Relaxed crystal structures

KLiSi2 (I41/acd), relaxed in r2SCAN:
{"group": "I4_1/acd", "origin": 1, "cell": {"a": 8.673, "c": 24.438}, "sites": [["K", "16e", 0.25, 0.1132, 0.125], ["Li", "16f", 0.6738, 0.6738, 0.25], ["Si", "32g", 0.1286, 0.0467, 0.9642]]}

NaLiSi2 (C2/c), relaxed in r2SCAN:
{"group": "C2/c", "cell": {"a": 11.56, "b": 6.717, "c": 10.531, "beta": 120.1}, "sites": [["Li", "8f", 0.3531, 0.5868, 0.3542], ["Na", "8f", 0.6211, 0.9102, 0.4516], ["Si", "8f", 0.4265, 0.2222, 0.3009], ["Si", "8f", 0.5975, 0.4715, 0.3702]]}

Na2LiSi3 (C2/c), relaxed in r2SCAN:
{"group": "C2/c", "cell": {"a": 12.016, "b": 18.344, "c": 11.141, "beta": 121.33}, "sites": [["Na", "8f", 0.3554, 0.2262, 0.3578], ["Na", "8f", 0.361, 0.5621, 0.3606], ["Na", "8f", 0.3624, 0.9011, 0.3618], ["Na", "8f", 0.6322, 0.3026, 0.4453], ["Li", "8f", 0.6386, 0.6403, 0.4301], ["Li", "8f", 0.6454, 0.9725, 0.4274], ["Si", "8f", 0.4397, 0.0579, 0.3129], ["Si", "8f", 0.4355, 0.4064, 0.3086], ["Si", "8f", 0.4419, 0.7321, 0.314], ["Si", "8f", 0.6013, 0.1473, 0.3599], ["Si", "8f", 0.6012, 0.4952, 0.3629], ["Si", "8f", 0.6032, 0.8229, 0.3592]]}

Na3Li3As2 (Cmce), relaxed in r2SCAN:
{"group": "Cmce", "cell": {"a": 9.235, "b": 15.888, "c": 8.826}, "sites": [["As", "8f", 0, 0.9214, 0.2367], ["As", "8e", 0.25, 0.166, 0.25], ["Li", "8f", 0, 0.2491, 0.2433], ["Li", "8e", 0.25, 0.0027, 0.25], ["Li", "8f", 0, 0.0752, 0.0928], ["Na", "8f", 0, 0.5849, 0.0831], ["Na", "16g", 0.2592, 0.3358, 0.0827]]}

Na3Li3As2 (P-3m1), relaxed in r2SCAN:
{"group": "P-3m1", "cell": {"a": 4.587, "c": 17.639}, "sites": [["As", "2d", "1/3", "2/3", 0.1096], ["As", "2d", "1/3", "2/3", 0.63], ["Li", "2c", 0, 0, 0.1017], ["Li", "2c", 0, 0, 0.37], ["Li", "2d", "1/3", "2/3", 0.9633], ["Na", "2d", "1/3", "2/3", 0.285], ["Na", "2d", "1/3", "2/3", 0.8047], ["Na", "2d", "1/3", "2/3", 0.4549]]}

Na3Li3As2 (P21/m), relaxed in r2SCAN:
{"group": "P2_1/m", "cell": {"a": 8.015, "b": 4.568, "c": 8.828, "beta": 90.77}, "sites": [["As", "2e", 0.5827, 0.25, 0.2487], ["As", "2e", 0.9259, 0.25, 0.7704], ["Li", "2e", 0.2453, 0.25, 0.2363], ["Li", "2e", 0.2526, 0.25, 0.7703], ["Li", "2e", 0.9325, 0.25, 0.0824], ["Na", "2e", 0.5824, 0.25, 0.5895], ["Na", "2e", 0.5939, 0.25, 0.922], ["Na", "2e", 0.9119, 0.25, 0.4084]]}
